Relaxed structures from a DFT study of these cases:
- a 2-atom Ru cluster on bare IrO2(110)
- a single Ru adatom on bare IrO2(110)
- a 3-atom Ru cluster on bare IrO2(110)
- a 4-atom Ru cluster on bare IrO2(110)
- a 5-atom Ru cluster on bare IrO2(110)
- a 6-atom Ru cluster on bare IrO2(110)

They can include metastable forms and reference structures, such as a clean host or a free molecule. Learned potentials proposed many of the starting structures, and made any amorphous part.

A slab (Ir36O72Ru3, net moment 2.9 μB), relaxed in PBEsol with the first 36 atoms held:
111
Lattice="11.395 0 0 -4.3741 10.5221 0 0 0 27.2" pbc="T T F"
O 0 0 2
O 8.767 1.754 2
O 6.139 3.507 2
O 3.51 5.261 2
O 0.882 7.015 2
O -1.746 8.768 2
O 2.398 0.748 3.21
Ir 4.383 0.877 3.21
Ir 10.081 0.877 3.21
O 6.369 1.006 3.21
O -0.23 2.501 3.21
Ir 1.755 2.63 3.21
Ir 7.453 2.63 3.21
O 3.741 2.76 3.21
O 8.536 4.255 3.21
Ir -0.873 4.384 3.21
Ir 4.824 4.384 3.21
O 1.112 4.514 3.21
O 5.908 6.008 3.21
Ir 2.196 6.138 3.21
Ir 7.894 6.138 3.21
O -1.516 6.267 3.21
O 3.28 7.762 3.21
Ir -0.432 7.892 3.21
Ir 5.266 7.892 3.21
O 7.251 8.021 3.21
O 0.652 9.516 3.21
Ir -3.06 9.645 3.21
Ir 2.638 9.645 3.21
O 4.623 9.775 3.21
O 0 0 4.419
O 8.767 1.754 4.419
O 6.139 3.507 4.419
O 3.51 5.261 4.419
O 0.882 7.015 4.419
O -1.746 8.768 4.419
O 4.239 0.649 5.144
O 1.645 2.431 5.138
O -1.005 4.166 5.133
O 7.759 5.932 5.128
O 5.114 7.712 5.126
O 2.473 9.431 5.141
O 6.74 1.561 6.286
O 4.119 3.313 6.282
Ir 0.412 3.447 6.334
O 1.487 5.074 6.279
Ir 9.174 5.194 6.333
O -1.144 6.823 6.291
Ir 6.531 6.963 6.312
O 7.624 8.58 6.282
Ir 3.898 8.718 6.341
O 4.992 10.337 6.285
Ir 3.039 1.686 6.355
Ir 8.725 1.691 6.367
O -0.678 1.819 6.435
Ir 6.099 3.442 6.364
O 8.082 3.567 6.392
Ir 3.47 5.195 6.365
O 5.451 5.33 6.425
Ir 0.842 6.956 6.366
O 2.827 7.083 6.443
Ir -1.789 8.707 6.382
Ir 1.279 10.462 6.362
Ir 6.982 10.459 6.37
O 1.947 0.066 6.458
O 0.194 8.835 6.462
O -0.82 4.405 7.537
O 7.858 6.15 7.514
O 5.322 7.996 7.528
O 4.428 0.94 7.592
O 1.828 2.72 7.558
O 2.686 9.722 7.58
O 8.669 1.575 8.33
O 6.015 3.344 8.324
O 3.394 5.096 8.323
O 0.833 6.922 8.32
O 6.948 10.381 8.335
O -1.829 8.643 8.356
O 8.449 4.116 9.091
Ir 5.146 7.771 9.437
Ir 4.3 0.747 9.534
O -0.283 2.335 9.54
Ir 1.679 2.477 9.479
Ir 7.367 2.512 9.513
Ir -0.975 4.207 9.527
O 5.785 5.897 9.483
Ir 7.766 5.98 9.456
Ir -0.462 7.782 9.548
Ir 2.538 9.529 9.517
O 2.321 0.599 9.63
Ir 10.023 0.728 9.57
Ir 4.711 4.269 9.556
Ir 2.103 5.993 9.565
O -1.589 6.113 9.569
O 3.18 7.645 9.557
O 7.11 7.877 9.622
Ir -3.179 9.48 9.592
O 6.279 0.883 9.749
O 3.65 2.622 9.682
O 1.017 4.351 9.685
O 0.577 9.41 9.662
O 4.523 9.642 9.657
O 3.455 5.187 10.725
O 0.811 6.878 10.74
O 8.795 1.803 10.804
O 6.192 3.608 10.798
O -1.926 8.419 10.843
O 6.944 10.403 10.751
Ru -2.133 6.441 11.42
Ru 9.377 3.496 11.676
Ru 7.565 4.791 11.705

A slab (Ir36O72Ru3, net moment 2 μB), relaxed in RPBE with the first 36 atoms held:
111
Lattice="11.395 0 0 -4.3741 10.5221 0 0 0 27.2" pbc="T T F"
O 0 0 2
O 8.767 1.754 2
O 6.139 3.507 2
O 3.51 5.261 2
O 0.882 7.015 2
O -1.746 8.768 2
O 2.398 0.748 3.21
Ir 4.383 0.877 3.21
Ir 10.081 0.877 3.21
O 6.369 1.006 3.21
O -0.23 2.501 3.21
Ir 1.755 2.63 3.21
Ir 7.453 2.63 3.21
O 3.741 2.76 3.21
O 8.536 4.255 3.21
Ir -0.873 4.384 3.21
Ir 4.824 4.384 3.21
O 1.112 4.514 3.21
O 5.908 6.008 3.21
Ir 2.196 6.138 3.21
Ir 7.894 6.138 3.21
O -1.516 6.267 3.21
O 3.28 7.762 3.21
Ir -0.432 7.892 3.21
Ir 5.266 7.892 3.21
O 7.251 8.021 3.21
O 0.652 9.516 3.21
Ir -3.06 9.645 3.21
Ir 2.638 9.645 3.21
O 4.623 9.775 3.21
O 0 0 4.419
O 8.767 1.754 4.419
O 6.139 3.507 4.419
O 3.51 5.261 4.419
O 0.882 7.015 4.419
O -1.746 8.768 4.419
O 4.261 0.66 5.175
O 1.615 2.411 5.172
O -1.026 4.17 5.176
O 7.75 5.95 5.178
O 5.122 7.686 5.185
O 2.503 9.425 5.184
O 6.748 1.557 6.346
O 4.117 3.314 6.323
O 1.484 5.069 6.328
O -1.147 6.826 6.332
Ir 3.035 1.7 6.408
Ir 8.732 1.693 6.443
Ir 6.104 3.442 6.429
Ir 0.408 3.458 6.414
Ir 3.47 5.196 6.432
Ir 9.173 5.207 6.417
Ir 0.839 6.952 6.435
Ir 6.533 6.96 6.433
O 7.613 8.584 6.358
Ir -1.794 8.71 6.436
Ir 3.911 8.706 6.442
O 4.991 10.33 6.356
Ir 1.291 10.455 6.428
Ir 6.974 10.47 6.444
O 1.945 0.077 6.519
O -0.679 1.831 6.478
O 8.091 3.58 6.517
O 5.458 5.329 6.524
O 2.827 7.081 6.533
O 0.197 8.837 6.53
O 1.826 2.686 7.646
O 4.452 0.973 7.666
O -0.843 4.468 7.658
O 7.947 6.226 7.679
O 5.314 7.966 7.71
O 2.692 9.719 7.707
O 6.022 3.352 8.435
O 3.417 5.117 8.44
O 0.786 6.864 8.444
O -1.854 8.58 8.445
O 8.638 1.586 8.467
O 6.888 10.342 8.481
O -0.286 2.366 9.164
O 2.334 0.582 9.639
Ir 4.304 0.728 9.611
Ir 7.808 5.995 9.629
Ir 10.006 0.771 9.737
Ir 1.652 2.478 9.721
Ir 7.305 2.51 9.728
O 8.421 4.117 9.669
Ir -0.957 4.192 9.73
Ir 4.722 4.25 9.727
O 5.819 5.875 9.684
Ir 2.112 6 9.718
O 3.199 7.625 9.711
Ir -0.512 7.732 9.734
Ir 5.181 7.759 9.672
O 0.569 9.37 9.686
Ir -3.111 9.471 9.74
Ir 2.561 9.503 9.67
O 1.028 4.369 9.787
O 6.266 0.857 9.864
O 3.649 2.605 9.871
O -1.608 6.091 9.912
O 7.165 7.868 9.887
O 4.538 9.63 9.985
O 6.065 3.432 10.933
O 3.438 5.16 10.926
O 0.831 6.905 10.928
O -1.775 8.677 10.938
O 8.594 1.608 11.084
O 7.019 10.448 11.087
Ru 10.049 2.767 11.655
Ru 0.805 1.584 11.794
Ru 0.107 3.093 13.42

A slab (Ir36O72Ru3, net moment 0.9 μB), relaxed in PBEsol with the first 36 atoms held:
111
Lattice="11.395 0 0 -4.3741 10.5221 0 0 0 27.2" pbc="T T F"
O 0 0 2
O 8.767 1.754 2
O 6.139 3.507 2
O 3.51 5.261 2
O 0.882 7.015 2
O -1.746 8.768 2
O 2.398 0.748 3.21
Ir 4.383 0.877 3.21
Ir 10.081 0.877 3.21
O 6.369 1.006 3.21
O -0.23 2.501 3.21
Ir 1.755 2.63 3.21
Ir 7.453 2.63 3.21
O 3.741 2.76 3.21
O 8.536 4.255 3.21
Ir -0.873 4.384 3.21
Ir 4.824 4.384 3.21
O 1.112 4.514 3.21
O 5.908 6.008 3.21
Ir 2.196 6.138 3.21
Ir 7.894 6.138 3.21
O -1.516 6.267 3.21
O 3.28 7.762 3.21
Ir -0.432 7.892 3.21
Ir 5.266 7.892 3.21
O 7.251 8.021 3.21
O 0.652 9.516 3.21
Ir -3.06 9.645 3.21
Ir 2.638 9.645 3.21
O 4.623 9.775 3.21
O 0 0 4.419
O 8.767 1.754 4.419
O 6.139 3.507 4.419
O 3.51 5.261 4.419
O 0.882 7.015 4.419
O -1.746 8.768 4.419
O 4.251 0.648 5.135
O 1.608 2.395 5.13
O -1.033 4.157 5.128
O 7.733 5.927 5.134
O 5.108 7.668 5.14
O 2.492 9.414 5.14
O 6.743 1.546 6.283
Ir 3.026 1.685 6.329
O 4.11 3.304 6.255
Ir 0.4 3.445 6.323
O 1.476 5.06 6.251
Ir 9.161 5.194 6.328
O -1.154 6.816 6.255
Ir 6.523 6.944 6.347
O 7.606 8.574 6.282
O 4.987 10.318 6.283
Ir 1.28 10.442 6.347
O 1.935 0.06 6.447
Ir 8.726 1.678 6.376
O -0.689 1.815 6.391
Ir 6.094 3.428 6.366
O 8.081 3.562 6.447
Ir 3.46 5.181 6.366
Ir 0.829 6.938 6.366
Ir -1.803 8.695 6.365
Ir 3.901 8.692 6.356
Ir 6.967 10.456 6.376
O 5.445 5.311 6.457
O 2.815 7.064 6.459
O 0.185 8.821 6.457
O 4.444 0.962 7.546
O 1.815 2.692 7.522
O -0.84 4.463 7.52
O 7.951 6.228 7.545
O 5.306 7.956 7.578
O 2.681 9.707 7.578
O 5.993 3.321 8.317
O 3.393 5.09 8.319
O 0.769 6.839 8.319
O -1.861 8.565 8.317
O 8.636 1.557 8.357
O 6.891 10.325 8.356
O -0.335 2.345 8.972
Ir 7.759 5.948 9.449
O 2.297 0.535 9.51
Ir 4.259 0.68 9.451
Ir 1.606 2.435 9.533
O 8.377 4.081 9.509
Ir -0.997 4.173 9.533
O 5.781 5.832 9.531
Ir 2.076 5.957 9.545
Ir 5.141 7.715 9.496
O 0.538 9.33 9.53
Ir 2.522 9.462 9.496
Ir 9.985 0.732 9.569
Ir 7.268 2.455 9.562
Ir 4.68 4.201 9.553
O 0.989 4.328 9.573
O 3.165 7.59 9.554
Ir -0.545 7.688 9.552
Ir -3.15 9.408 9.561
O 6.226 0.81 9.659
O 3.591 2.556 9.678
O -1.648 6.053 9.677
O 7.125 7.814 9.658
O 4.501 9.591 9.773
O 6.013 3.37 10.72
O 3.391 5.102 10.714
O 0.781 6.843 10.714
O -1.825 8.6 10.72
O 8.556 1.571 10.875
O 6.932 10.252 10.874
Ru 0.534 1.476 11.425
Ru 9.921 2.826 11.429
Ru 0.072 2.94 13.057

A slab (Ir36O72Ru4, net moment 2.6 μB), relaxed in r2SCAN+rVV10 with the first 36 atoms held:
112
Lattice="11.395 0 0 -4.3741 10.5221 0 0 0 27.2" pbc="T T F"
O 0 0 2
O 8.767 1.754 2
O 6.139 3.507 2
O 3.51 5.261 2
O 0.882 7.015 2
O -1.746 8.768 2
O 2.398 0.748 3.21
Ir 4.383 0.877 3.21
Ir 10.081 0.877 3.21
O 6.369 1.006 3.21
O -0.23 2.501 3.21
Ir 1.755 2.63 3.21
Ir 7.453 2.63 3.21
O 3.741 2.76 3.21
O 8.536 4.255 3.21
Ir -0.873 4.384 3.21
Ir 4.824 4.384 3.21
O 1.112 4.514 3.21
O 5.908 6.008 3.21
Ir 2.196 6.138 3.21
Ir 7.894 6.138 3.21
O -1.516 6.267 3.21
O 3.28 7.762 3.21
Ir -0.432 7.892 3.21
Ir 5.266 7.892 3.21
O 7.251 8.021 3.21
O 0.652 9.516 3.21
Ir -3.06 9.645 3.21
Ir 2.638 9.645 3.21
O 4.623 9.775 3.21
O 0 0 4.419
O 8.767 1.754 4.419
O 6.139 3.507 4.419
O 3.51 5.261 4.419
O 0.882 7.015 4.419
O -1.746 8.768 4.419
O 4.286 0.72 5.123
O 1.649 2.481 5.123
O -0.989 4.256 5.122
O 7.755 5.952 5.131
O 5.146 7.692 5.131
O 2.564 9.489 5.122
O 6.746 1.575 6.297
Ir 3.034 1.701 6.34
O 4.117 3.323 6.299
Ir 0.399 3.464 6.327
O 1.493 5.08 6.297
Ir 9.164 5.221 6.348
O -1.14 6.84 6.294
O 7.63 8.588 6.297
Ir 3.932 8.712 6.348
O 5.008 10.342 6.294
Ir 1.299 10.467 6.327
O 1.95 0.076 6.384
Ir 8.732 1.704 6.363
O -0.682 1.838 6.409
Ir 6.105 3.459 6.371
O 8.089 3.59 6.431
Ir 3.478 5.211 6.371
O 5.462 5.34 6.444
Ir 0.85 6.963 6.363
Ir 6.546 6.964 6.362
O 2.838 7.094 6.431
Ir -1.78 8.718 6.364
O 0.213 8.844 6.408
Ir 6.988 10.472 6.363
O 4.398 0.821 7.542
O 1.699 2.623 7.542
O -0.82 4.481 7.551
O 7.944 6.216 7.593
O 5.319 7.967 7.593
O 2.706 9.731 7.551
O 8.694 1.647 8.317
O 6.101 3.424 8.327
O 3.448 5.194 8.327
O 0.812 6.907 8.317
O -1.826 8.619 8.32
O 6.914 10.39 8.32
O 2.321 0.634 9.15
O 3.668 2.651 9.192
Ir 4.291 0.774 9.519
Ir 1.696 2.507 9.519
Ir -0.969 4.273 9.457
Ir 4.748 4.269 9.514
Ir 7.804 6.028 9.521
Ir 5.199 7.767 9.521
Ir -3.134 9.535 9.507
Ir 2.572 9.514 9.458
Ir 9.989 0.784 9.558
O 6.309 0.867 9.616
O -0.328 2.406 9.559
Ir 7.387 2.488 9.561
O 8.449 4.146 9.582
O 1.007 4.405 9.615
Ir 2.09 6.023 9.561
O -1.598 6.158 9.628
O 3.213 7.639 9.582
Ir -0.483 7.771 9.557
O 0.602 9.389 9.558
O 4.554 9.657 9.628
O 5.833 5.895 9.681
O 7.176 7.909 9.711
O 8.704 1.655 10.74
O 0.816 6.918 10.739
O 0.036 0.051 10.795
O 5.949 3.228 10.801
O 3.325 4.98 10.802
O -1.712 8.819 10.796
Ru 3.224 0.013 11.755
Ru 1.396 1.242 11.756
Ru 4.588 2.033 11.77
Ru 2.76 3.262 11.769

A slab (Ir36O72Ru4, net moment 2.6 μB), relaxed in r2SCAN+rVV10 with the first 36 atoms held:
112
Lattice="11.395 0 0 -4.3741 10.5221 0 0 0 27.2" pbc="T T F"
O 0 0 2
O 8.767 1.754 2
O 6.139 3.507 2
O 3.51 5.261 2
O 0.882 7.015 2
O -1.746 8.768 2
O 2.398 0.748 3.21
Ir 4.383 0.877 3.21
Ir 10.081 0.877 3.21
O 6.369 1.006 3.21
O -0.23 2.501 3.21
Ir 1.755 2.63 3.21
Ir 7.453 2.63 3.21
O 3.741 2.76 3.21
O 8.536 4.255 3.21
Ir -0.873 4.384 3.21
Ir 4.824 4.384 3.21
O 1.112 4.514 3.21
O 5.908 6.008 3.21
Ir 2.196 6.138 3.21
Ir 7.894 6.138 3.21
O -1.516 6.267 3.21
O 3.28 7.762 3.21
Ir -0.432 7.892 3.21
Ir 5.266 7.892 3.21
O 7.251 8.021 3.21
O 0.652 9.516 3.21
Ir -3.06 9.645 3.21
Ir 2.638 9.645 3.21
O 4.623 9.775 3.21
O 0 0 4.419
O 8.767 1.754 4.419
O 6.139 3.507 4.419
O 3.51 5.261 4.419
O 0.882 7.015 4.419
O -1.746 8.768 4.419
O 4.274 0.723 5.123
O 1.639 2.503 5.122
O -1.013 4.196 5.131
O 7.774 5.936 5.131
O 5.191 7.735 5.122
O 2.538 9.485 5.123
O 6.745 1.571 6.298
Ir 3.028 1.711 6.327
O 4.122 3.327 6.298
Ir 0.397 3.469 6.348
O 1.489 5.088 6.294
O -1.137 6.835 6.297
Ir 6.56 6.959 6.348
O 7.637 8.589 6.294
Ir 3.928 8.714 6.327
O 5.001 10.345 6.297
Ir 1.289 10.47 6.34
O 1.946 0.085 6.409
Ir 8.733 1.706 6.371
O -0.677 1.838 6.431
Ir 6.107 3.458 6.371
O 8.091 3.587 6.444
Ir 3.478 5.21 6.363
Ir 9.175 5.211 6.362
O 5.467 5.341 6.431
Ir 0.849 6.965 6.363
O 2.842 7.091 6.409
Ir -1.779 8.719 6.364
O 0.204 8.845 6.384
Ir 6.986 10.473 6.363
O 4.326 0.869 7.542
O 2.655 9.593 7.541
O 1.811 2.732 7.551
O -0.822 4.464 7.593
O 7.949 6.216 7.593
O 5.338 7.983 7.551
O 8.729 1.67 8.327
O 6.076 3.441 8.326
O 3.441 5.154 8.318
O 0.803 6.866 8.32
O -1.852 8.638 8.32
O 6.949 10.417 8.316
O 0.578 9.401 9.148
O 6.295 0.899 9.192
Ir 4.323 0.751 9.519
Ir 1.659 2.52 9.457
Ir 7.375 2.516 9.514
Ir -0.963 4.275 9.521
Ir 7.828 6.014 9.522
Ir -0.504 7.781 9.508
Ir 5.201 7.761 9.457
Ir 2.548 9.545 9.518
O 2.3 0.652 9.557
Ir 10.016 0.735 9.561
O -0.318 2.393 9.582
O 3.635 2.651 9.617
Ir 4.719 4.269 9.561
O 1.031 4.405 9.628
O 5.842 5.886 9.582
Ir 2.146 6.019 9.558
O 3.231 7.637 9.558
O 7.182 7.904 9.627
Ir -3.152 9.553 9.557
O 4.564 9.636 9.613
O 8.462 4.142 9.682
O -1.589 6.156 9.712
O 3.444 5.165 10.74
O 6.957 10.423 10.739
O 8.581 1.475 10.803
O 5.954 3.222 10.8
O 0.915 7.071 10.794
O -1.715 8.818 10.798
Ru 7.196 0.32 11.768
Ru 5.344 1.511 11.772
Ru 1.52 8.781 11.758
Ru -0.332 9.972 11.751

A slab (Ir36O72Ru4, net moment 4.4 μB), relaxed in r2SCAN+rVV10 with the first 36 atoms held:
112
Lattice="11.395 0 0 -4.3741 10.5221 0 0 0 27.2" pbc="T T F"
O 0 0 2
O 8.767 1.754 2
O 6.139 3.507 2
O 3.51 5.261 2
O 0.882 7.015 2
O -1.746 8.768 2
O 2.398 0.748 3.21
Ir 4.383 0.877 3.21
Ir 10.081 0.877 3.21
O 6.369 1.006 3.21
O -0.23 2.501 3.21
Ir 1.755 2.63 3.21
Ir 7.453 2.63 3.21
O 3.741 2.76 3.21
O 8.536 4.255 3.21
Ir -0.873 4.384 3.21
Ir 4.824 4.384 3.21
O 1.112 4.514 3.21
O 5.908 6.008 3.21
Ir 2.196 6.138 3.21
Ir 7.894 6.138 3.21
O -1.516 6.267 3.21
O 3.28 7.762 3.21
Ir -0.432 7.892 3.21
Ir 5.266 7.892 3.21
O 7.251 8.021 3.21
O 0.652 9.516 3.21
Ir -3.06 9.645 3.21
Ir 2.638 9.645 3.21
O 4.623 9.775 3.21
O 0 0 4.419
O 8.767 1.754 4.419
O 6.139 3.507 4.419
O 3.51 5.261 4.419
O 0.882 7.015 4.419
O -1.746 8.768 4.419
O 4.281 0.688 5.12
O 1.639 2.448 5.12
O -1.007 4.198 5.117
O 7.763 5.98 5.125
O 5.121 7.687 5.13
O 2.51 9.431 5.128
O 6.744 1.561 6.281
Ir 3.035 1.693 6.324
O 4.111 3.317 6.28
Ir 0.397 3.45 6.329
O 1.482 5.067 6.286
Ir 9.166 5.204 6.328
O -1.145 6.823 6.274
Ir 6.531 6.959 6.349
O 7.617 8.581 6.281
O 4.993 10.329 6.286
Ir 1.293 10.453 6.34
O 1.947 0.067 6.425
Ir 8.724 1.69 6.365
O -0.687 1.821 6.396
Ir 6.094 3.445 6.363
O 8.081 3.579 6.427
Ir 3.466 5.197 6.379
Ir 0.84 6.95 6.365
Ir -1.792 8.704 6.362
Ir 3.911 8.704 6.357
O 0.198 8.834 6.439
Ir 6.977 10.46 6.365
O 5.452 5.33 6.45
O 2.825 7.079 6.456
O 4.448 0.959 7.541
O 1.782 2.625 7.536
O -0.872 4.43 7.529
O 7.949 6.229 7.557
O 5.312 7.963 7.588
O 2.692 9.722 7.581
O 8.629 1.581 8.322
O 6.026 3.361 8.313
O 3.411 5.119 8.347
O 0.787 6.889 8.315
O -1.856 8.588 8.313
O 6.917 10.34 8.321
O -0.328 2.353 9.127
Ir 4.289 0.714 9.437
O 2.317 0.587 9.477
Ir 9.983 0.735 9.514
Ir 1.632 2.469 9.505
O 8.396 4.118 9.511
Ir -0.988 4.208 9.535
Ir 2.079 6.028 9.546
Ir 7.781 5.996 9.463
Ir 5.165 7.75 9.508
O 0.559 9.361 9.504
Ir -3.125 9.485 9.546
Ir 2.548 9.489 9.497
O 6.265 0.848 9.643
Ir 7.315 2.493 9.552
O 3.653 2.583 9.624
Ir 4.73 4.213 9.564
O 0.984 4.377 9.581
O 5.8 5.867 9.562
O 3.191 7.621 9.594
Ir -0.536 7.736 9.556
O 7.154 7.879 9.649
O -1.625 6.106 9.67
O 4.525 9.628 9.726
O 6.053 3.384 10.735
O 0.791 6.901 10.729
O -1.803 8.671 10.723
O 0.027 0.017 10.806
O 8.736 1.711 10.816
O 3.305 4.996 10.826
Ru 10.008 3.074 11.594
Ru 0.546 1.721 11.743
Ru 1.965 3.75 11.715
Ru 0.221 3.756 13.209

A slab (Ir36O72Ru4, net moment 3.4 μB), relaxed in RPBE with the first 36 atoms held:
112
Lattice="11.395 0 0 -4.3741 10.5221 0 0 0 27.2" pbc="T T F"
O 0 0 2
O 8.767 1.754 2
O 6.139 3.507 2
O 3.51 5.261 2
O 0.882 7.015 2
O -1.746 8.768 2
O 2.398 0.748 3.21
Ir 4.383 0.877 3.21
Ir 10.081 0.877 3.21
O 6.369 1.006 3.21
O -0.23 2.501 3.21
Ir 1.755 2.63 3.21
Ir 7.453 2.63 3.21
O 3.741 2.76 3.21
O 8.536 4.255 3.21
Ir -0.873 4.384 3.21
Ir 4.824 4.384 3.21
O 1.112 4.514 3.21
O 5.908 6.008 3.21
Ir 2.196 6.138 3.21
Ir 7.894 6.138 3.21
O -1.516 6.267 3.21
O 3.28 7.762 3.21
Ir -0.432 7.892 3.21
Ir 5.266 7.892 3.21
O 7.251 8.021 3.21
O 0.652 9.516 3.21
Ir -3.06 9.645 3.21
Ir 2.638 9.645 3.21
O 4.623 9.775 3.21
O 0 0 4.419
O 8.767 1.754 4.419
O 6.139 3.507 4.419
O 3.51 5.261 4.419
O 0.882 7.015 4.419
O -1.746 8.768 4.419
O 4.255 0.687 5.184
O 1.63 2.476 5.175
O -1.009 4.199 5.185
O 7.775 5.941 5.185
O 5.171 7.717 5.175
O 2.511 9.454 5.184
O 6.747 1.573 6.368
Ir 3.033 1.715 6.418
Ir 8.737 1.712 6.438
O 4.124 3.329 6.363
Ir 0.4 3.473 6.433
Ir 6.112 3.464 6.438
O 1.49 5.088 6.361
Ir 3.482 5.216 6.43
Ir 9.179 5.217 6.448
O -1.135 6.837 6.364
Ir 0.852 6.971 6.432
Ir 6.564 6.963 6.433
O 7.637 8.59 6.36
Ir -1.775 8.724 6.432
Ir 3.93 8.72 6.417
O 5.002 10.347 6.363
Ir 1.294 10.478 6.438
Ir 6.99 10.479 6.429
O 1.951 0.09 6.489
O -0.672 1.844 6.506
O 8.096 3.594 6.516
O 5.471 5.348 6.506
O 2.845 7.097 6.489
O 0.209 8.852 6.474
O 4.333 0.888 7.681
O 1.805 2.731 7.674
O -0.831 4.456 7.718
O 7.944 6.205 7.718
O 5.34 7.976 7.674
O 2.669 9.606 7.681
O 8.746 1.699 8.449
O 6.096 3.468 8.449
O 3.455 5.174 8.445
O 0.809 6.879 8.444
O -1.843 8.649 8.445
O 6.962 10.438 8.444
O 0.593 9.424 9.331
O 6.313 0.924 9.375
Ir 1.673 2.547 9.631
Ir 5.221 7.784 9.631
Ir 4.337 0.777 9.713
Ir 10.033 0.761 9.738
Ir 7.393 2.543 9.685
Ir -0.947 4.3 9.712
Ir 4.737 4.295 9.738
Ir 2.161 6.042 9.735
Ir 7.845 6.037 9.712
Ir -0.49 7.802 9.68
Ir -3.136 9.576 9.735
Ir 2.566 9.567 9.712
O 2.314 0.68 9.755
O -0.301 2.418 9.792
O 3.645 2.678 9.817
O 1.044 4.428 9.839
O 5.859 5.911 9.792
O 3.25 7.66 9.755
O 7.198 7.924 9.839
O 4.585 9.656 9.814
O 8.476 4.165 9.891
O -1.573 6.18 9.925
O 8.599 1.504 11.012
O 5.973 3.25 11.01
O 3.459 5.19 10.951
O 0.932 7.097 11.004
O -1.697 8.844 11.007
O 6.974 10.447 10.951
Ru 7.232 0.34 12.028
Ru 5.36 1.547 12.03
Ru 1.543 8.8 12.014
Ru -0.328 10.007 12.009

A slab (Ir36O72Ru4, net moment 3 μB), relaxed in PBEsol with the first 36 atoms held:
112
Lattice="11.395 0 0 -4.3741 10.5221 0 0 0 27.2" pbc="T T F"
O 0 0 2
O 8.767 1.754 2
O 6.139 3.507 2
O 3.51 5.261 2
O 0.882 7.015 2
O -1.746 8.768 2
O 2.398 0.748 3.21
Ir 4.383 0.877 3.21
Ir 10.081 0.877 3.21
O 6.369 1.006 3.21
O -0.23 2.501 3.21
Ir 1.755 2.63 3.21
Ir 7.453 2.63 3.21
O 3.741 2.76 3.21
O 8.536 4.255 3.21
Ir -0.873 4.384 3.21
Ir 4.824 4.384 3.21
O 1.112 4.514 3.21
O 5.908 6.008 3.21
Ir 2.196 6.138 3.21
Ir 7.894 6.138 3.21
O -1.516 6.267 3.21
O 3.28 7.762 3.21
Ir -0.432 7.892 3.21
Ir 5.266 7.892 3.21
O 7.251 8.021 3.21
O 0.652 9.516 3.21
Ir -3.06 9.645 3.21
Ir 2.638 9.645 3.21
O 4.623 9.775 3.21
O 0 0 4.419
O 8.767 1.754 4.419
O 6.139 3.507 4.419
O 3.51 5.261 4.419
O 0.882 7.015 4.419
O -1.746 8.768 4.419
O 4.248 0.679 5.137
O 1.621 2.468 5.133
O -1.022 4.181 5.142
O 7.763 5.922 5.142
O 5.167 7.705 5.133
O 2.506 9.444 5.137
O 6.743 1.567 6.295
Ir 3.023 1.708 6.331
O 4.12 3.324 6.296
Ir 0.394 3.464 6.349
O 1.487 5.083 6.293
O -1.139 6.832 6.293
Ir 6.558 6.954 6.349
O 7.634 8.585 6.292
Ir 3.927 8.708 6.331
O 4.998 10.342 6.295
Ir 1.286 10.466 6.346
O 1.942 0.079 6.42
Ir 8.73 1.703 6.372
O -0.68 1.832 6.441
Ir 6.106 3.454 6.372
O 8.087 3.581 6.447
Ir 3.476 5.206 6.365
Ir 9.172 5.207 6.363
O 5.464 5.336 6.441
Ir 0.846 6.961 6.365
O 2.837 7.084 6.421
Ir -1.782 8.714 6.365
O 0.2 8.838 6.395
Ir 6.983 10.469 6.364
O 4.324 0.874 7.547
O 1.809 2.738 7.547
O 5.345 7.983 7.546
O 2.659 9.592 7.546
O -0.828 4.458 7.587
O 7.945 6.208 7.587
O 8.733 1.68 8.333
O 6.083 3.447 8.333
O 3.443 5.154 8.326
O 0.798 6.863 8.325
O -1.855 8.632 8.326
O 6.948 10.419 8.324
O 0.58 9.403 9.132
O 6.296 0.9 9.171
Ir 4.322 0.754 9.516
Ir 1.655 2.524 9.464
Ir 7.375 2.517 9.521
Ir -0.964 4.277 9.533
Ir 7.83 6.013 9.533
Ir -0.503 7.783 9.512
Ir 5.206 7.759 9.464
Ir 2.551 9.545 9.516
O 2.298 0.661 9.569
Ir 10.015 0.737 9.567
O -0.316 2.4 9.617
O 3.627 2.65 9.629
Ir 4.721 4.268 9.569
O 5.848 5.89 9.618
Ir 2.146 6.022 9.563
O 3.24 7.638 9.572
Ir -3.15 9.554 9.562
O 4.566 9.629 9.624
O 8.463 4.146 9.713
O 1.025 4.404 9.653
O -1.591 6.154 9.734
O 7.183 7.898 9.652
O 3.443 5.165 10.741
O 6.957 10.423 10.74
O 8.563 1.444 10.795
O 5.931 3.188 10.794
O 0.939 7.106 10.787
O -1.696 8.851 10.788
Ru -0.325 9.983 11.739
Ru 7.193 0.308 11.755
Ru 5.339 1.497 11.764
Ru 1.528 8.794 11.751
